Relaxed point defects in TcV6Rh (I4/mmm)

Each is one defect in a periodic cell, named by the atoms that it adds and removes. Nearby atoms may have rearranged, and its site needn't be the most stable one. Unless it was free, the lattice is the bulk crystal's, which may come from another functional.

One V vacancy (Rh9Tc9V53), relaxed in r2SCAN:
71
Lattice="-6.304 -6.304 -6.0083 -6.304 6.304 -6.0083 6.304 6.304 -6.0083" pbc="T T T"
V -4.188 4.188 -15.017
V -6.304 4.258 -13.597
V -4.258 6.304 -13.597
V -8.4 2.107 -13.546
V -4.208 2.107 -13.546
V -2.107 4.208 -13.546
V -2.107 8.4 -13.546
Tc -8.409 0 -12.009
Tc -4.199 0 -12.009
Tc 0 0 -12.012
Rh -6.304 2.107 -12.028
Rh -2.099 2.099 -12.011
Tc -4.21 4.21 -12.024
Tc 0 4.199 -12.009
Rh -2.107 6.304 -12.028
Tc 0 8.409 -12.009
V -6.304 0 -10.484
V -8.412 2.099 -10.486
V -4.196 2.099 -10.486
V -6.304 4.199 -10.489
V -2.099 4.196 -10.486
V -4.199 6.304 -10.489
V 0 6.304 -10.484
V -2.099 8.412 -10.486
V -10.558 0 -10.444
V -2.05 0 -10.444
V 0 2.05 -10.444
V 0 10.558 -10.444
V -6.304 -2.095 -9.009
V -2.116 -2.116 -9.009
V -8.423 0 -9.019
V -4.185 0 -9.019
V -6.304 2.095 -9.009
V -2.116 2.116 -9.009
V 2.116 2.116 -9.009
V -4.207 4.207 -9.017
V 0 4.185 -9.019
V -2.095 6.304 -9.009
V 2.095 6.304 -9.009
V 0 8.423 -9.019
V -2.046 0 -7.588
V 0 2.046 -7.588
V -6.304 -4.198 -7.537
V -4.197 -2.096 -7.537
V -6.304 0 -7.542
V -4.197 2.096 -7.537
V -6.304 4.198 -7.537
V -2.096 4.197 -7.537
V 2.096 4.197 -7.537
V -4.198 6.304 -7.537
V 0 6.304 -7.542
V 4.198 6.304 -7.537
Rh -4.205 -4.205 -6.002
Tc -2.094 -2.094 -6.016
Rh -4.197 0 -6.02
Rh 0 0 -6.009
Tc -2.094 2.094 -6.016
Tc 2.094 2.094 -6.016
Rh -4.205 4.205 -6.002
Rh 0 4.197 -6.02
Rh 4.205 4.205 -6.002
V -4.205 -2.108 -4.477
V -2.104 0 -4.481
V -4.205 2.108 -4.477
V 0 2.104 -4.481
V -2.108 4.205 -4.477
V 2.108 4.205 -4.477
V -2.097 -2.097 -3.008
V 0 0 -2.997
V -2.097 2.097 -3.008
V 2.097 2.097 -3.008

One Tc vacancy (Rh9Tc8V54), relaxed in r2SCAN:
71
Lattice="-6.304 -6.304 -6.0083 -6.304 6.304 -6.0083 6.304 6.304 -6.0083" pbc="T T T"
V -4.208 4.208 -15.026
V -8.407 2.097 -13.552
V -4.201 2.097 -13.552
V -6.304 4.201 -13.557
V -2.097 4.201 -13.552
V -4.201 6.304 -13.557
V -2.097 8.407 -13.552
Rh -6.304 2.097 -12.017
Rh -2.105 2.105 -12.017
Tc -4.203 4.203 -12.017
Rh -2.097 6.304 -12.017
V -10.562 0 -10.515
V -6.304 0 -10.482
V -2.046 0 -10.515
V 0 2.046 -10.515
V -8.407 2.097 -10.481
V -4.201 2.097 -10.481
V -6.304 4.201 -10.477
V -2.097 4.201 -10.481
V -4.201 6.304 -10.477
V 0 6.304 -10.482
V -2.097 8.407 -10.481
V 0 10.562 -10.515
V -6.304 -2.106 -9.003
V -2.096 -2.096 -9.018
V -8.41 0 -9.022
V -4.198 0 -9.022
V 0 0 -9.005
V -6.304 2.106 -9.003
V -2.096 2.096 -9.018
V 2.096 2.096 -9.018
V -4.208 4.208 -9.007
V 0 4.198 -9.022
V -2.106 6.304 -9.003
V 2.106 6.304 -9.003
V 0 8.41 -9.022
V -6.304 -4.258 -7.51
V -4.206 -2.103 -7.544
V -6.304 0 -7.543
V -2.103 0 -7.548
V -4.206 2.103 -7.544
V 0 2.103 -7.548
V -2.103 4.206 -7.544
V 2.103 4.206 -7.544
V -6.304 4.258 -7.51
V -4.258 6.304 -7.51
V 0 6.304 -7.543
V 4.258 6.304 -7.51
Rh -4.198 -4.198 -6.008
Tc -6.304 -2.112 -6.008
Tc -2.101 -2.101 -6.008
Rh -4.207 0 -6.008
Rh 0 0 -6.008
Tc -6.304 2.112 -6.008
Tc -2.101 2.101 -6.008
Tc 2.101 2.101 -6.008
Rh -4.198 4.198 -6.008
Rh 0 4.207 -6.008
Rh 4.198 4.198 -6.008
Tc -2.112 6.304 -6.008
Tc 2.112 6.304 -6.008
V -4.206 -2.103 -4.473
V -2.103 0 -4.468
V -4.206 2.103 -4.473
V 0 2.103 -4.468
V -2.103 4.206 -4.473
V 2.103 4.206 -4.473
V -2.096 -2.096 -2.999
V 0 0 -3.012
V -2.096 2.096 -2.999
V 2.096 2.096 -2.999

One Rh vacancy (Rh8Tc9V54), relaxed in r2SCAN:
71
Lattice="-6.304 -6.304 -6.0083 -6.304 6.304 -6.0083 6.304 6.304 -6.0083" pbc="T T T"
V -4.206 4.206 -15.006
V -8.397 2.104 -13.556
V -4.211 2.104 -13.556
V -2.104 4.211 -13.556
V -2.104 8.397 -13.556
V -6.304 4.289 -13.494
V -4.289 6.304 -13.494
Rh -6.304 2.104 -12.017
Rh -2.1 2.1 -12.017
Tc -4.19 4.19 -12.017
Rh -2.104 6.304 -12.017
V -10.499 0 -10.483
V -6.304 0 -10.485
V -2.109 0 -10.483
V -8.397 2.104 -10.478
V -4.211 2.104 -10.478
V 0 2.109 -10.483
V -2.104 4.211 -10.478
V -6.304 4.289 -10.539
V -4.289 6.304 -10.539
V 0 6.304 -10.485
V -2.104 8.397 -10.478
V 0 10.499 -10.483
V 0 0 -9.05
V -6.304 -2.105 -9.009
V -2.098 -2.098 -8.998
V -8.409 0 -9.016
V -4.199 0 -9.016
V -6.304 2.105 -9.009
V -2.098 2.098 -8.998
V 2.098 2.098 -8.998
V -4.206 4.206 -9.027
V 0 4.199 -9.016
V -2.105 6.304 -9.009
V 2.105 6.304 -9.009
V 0 8.409 -9.016
V -6.304 -4.195 -7.542
V -4.2 -2.093 -7.547
V -6.304 0 -7.54
V -2.015 0 -7.486
V 0 2.015 -7.486
V -4.2 2.093 -7.547
V -6.304 4.195 -7.542
V -2.093 4.2 -7.547
V 2.093 4.2 -7.547
V -4.195 6.304 -7.542
V 0 6.304 -7.54
V 4.195 6.304 -7.542
Rh -4.204 -4.204 -6.008
Tc -6.304 -2.099 -6.008
Tc -2.114 -2.114 -6.008
Rh -4.199 0 -6.008
Tc -6.304 2.099 -6.008
Tc -2.114 2.114 -6.008
Tc 2.114 2.114 -6.008
Rh -4.204 4.204 -6.008
Rh 0 4.199 -6.008
Rh 4.204 4.204 -6.008
Tc -2.099 6.304 -6.008
Tc 2.099 6.304 -6.008
V -4.2 -2.093 -4.469
V -2.015 0 -4.531
V 0 2.015 -4.531
V -4.2 2.093 -4.469
V -2.093 4.2 -4.469
V 2.093 4.2 -4.469
V -2.098 -2.098 -3.019
V 0 0 -2.966
V -2.098 2.098 -3.019
V 2.098 2.098 -3.019
Tc 0 0 0
